Relaxed structures from a DFT study of Ruddlesden-Popper Sr3Ti2O7 with 1 Ca for Sr in 2 formula units; stress-free

They can include metastable forms, forms that only their symmetry keeps from distorting, and reference structures, such as a clean host or a free molecule. Many lattices were held, and may come from another functional. Learned potentials proposed many of the starting structures, and made any amorphous part.

A crystal, started in the Ruddlesden–Popper n = 2 structure (1 Ca, 14 O, 5 Sr and 4 Ti atoms), relaxed in PBEsol with the lattice free:
24
Lattice="3.8876 3.885 0.0062 3.8813 -3.8788 0.0083 -1.9628 -1.9398 -10.0154" pbc="T T T"
O 1.907 -3.864 -8.18
O -0.022 -1.905 -8.139
Ti 1.921 -1.913 -8.067
O 3.869 -1.93 -8.037
Ti 5.809 -1.925 -8.037
O 1.939 0.025 -7.993
Sr 3.842 -3.865 -6.309
Sr 3.887 0.031 -6.313
O 1.865 -1.996 -6.138
O 5.862 -1.845 -6.061
O 4.009 -3.665 -3.903
O 3.919 -0.188 -3.908
Sr 1.928 -1.904 -3.723
Ca 5.63 -1.906 -3.673
O 3.714 1.958 -2.155
Ti 3.835 -3.856 -1.989
Ti 3.834 0.033 -1.999
O 5.823 0.126 -1.996
O 1.94 -0.102 -1.91
O 3.99 -1.925 -1.826
Sr 1.944 -1.925 -0.005
Sr 5.821 -1.917 -0.013
O 3.937 0.152 -0.021
O 3.848 3.771 -0.015

A crystal, started in the Ruddlesden–Popper n = 2 structure (1 Ca, 14 O, 5 Sr and 4 Ti atoms), relaxed in r2SCAN+rVV10 with the lattice free:
24
Lattice="3.8873 3.8863 0.005 3.8838 -3.8828 0.0053 -1.9571 -1.9427 -10.0556" pbc="T T T"
O 1.916 -3.869 -8.19
O -0.018 -1.914 -8.16
Ti 1.924 -1.919 -8.104
O 3.875 -1.93 -8.091
Ti 5.813 -1.929 -8.079
O 1.938 0.023 -8.059
Sr 3.854 -3.868 -6.336
Sr 3.881 0.023 -6.337
O 1.889 -1.972 -6.17
O 5.852 -1.876 -6.089
O 3.982 -3.702 -3.919
O 3.921 -0.142 -3.922
Sr 1.93 -1.916 -3.742
Ca 5.668 -1.922 -3.69
O 3.751 1.961 -2.119
Ti 3.845 -3.866 -1.998
Ti 3.846 0.024 -2.006
O 5.826 0.096 -1.993
O 3.967 -1.924 -1.867
O 1.941 -0.066 -1.938
Sr 1.941 -1.926 -0.01
Sr 5.819 -1.922 -0.017
O 3.921 0.117 -0.022
O 3.862 3.809 -0.014

A crystal, started in the Ruddlesden–Popper n = 2 structure (1 Ca, 14 O, 5 Sr and 4 Ti atoms), relaxed in LDA with the lattice free:
24
Lattice="3.851 3.8485 0.0062 3.8433 -3.8407 0.0086 -1.9449 -1.9211 -9.9193" pbc="T T T"
O 1.887 -3.826 -8.109
O -0.022 -1.886 -8.065
Ti 1.904 -1.894 -7.99
O 3.831 -1.911 -7.958
Ti 5.754 -1.906 -7.958
O 1.921 0.025 -7.911
Sr 3.851 0.031 -6.251
Sr 3.805 -3.827 -6.247
O 1.843 -1.98 -6.075
O 5.808 -1.822 -5.995
O 3.973 -3.618 -3.869
O 3.881 -0.195 -3.875
Sr 1.911 -1.885 -3.688
Ca 5.577 -1.885 -3.64
O 3.661 1.941 -2.146
Ti 3.803 -3.821 -1.969
Ti 3.803 0.033 -1.98
O 5.761 0.134 -1.975
O 1.915 -0.108 -1.886
O 3.951 -1.904 -1.8
Sr 1.93 -1.908 -0.003
Sr 5.768 -1.899 -0.013
O 3.9 0.162 -0.022
O 3.808 3.727 -0.014

A crystal, started in the Ruddlesden–Popper n = 2 structure (CaSr5Ti4O14), loosely relaxed in PBEsol with the lattice free:
{"group": "C2", "cell": {"a": 20.129, "b": 5.492, "c": 5.474, "beta": 90.09}, "sites": [["Ca", "2b", 0, 0.0119, 0.5], ["O", "2a", 0, 0.0288, 0], ["O", "2b", 0, 0.4527, 0.5], ["O", "4c", 0.0887, 0.7592, 0.2614], ["O", "4c", 0.0898, 0.7444, 0.7553], ["O", "4c", 0.1006, 0.2427, 0.7446], ["O", "4c", 0.1008, 0.2565, 0.2433], ["O", "4c", 0.1935, 0.5211, 0.5004], ["O", "4c", 0.1936, 0.9732, 0.0029], ["Sr", "2a", 0, 0.5008, 0], ["Sr", "4c", 0.184, 0.9961, 0.4984], ["Sr", "4c", 0.1845, 0.5048, 0.9983], ["Ti", "4c", 0.0968, 0.5015, 0.499], ["Ti", "4c", 0.0968, 0.0029, 0.9991]]}
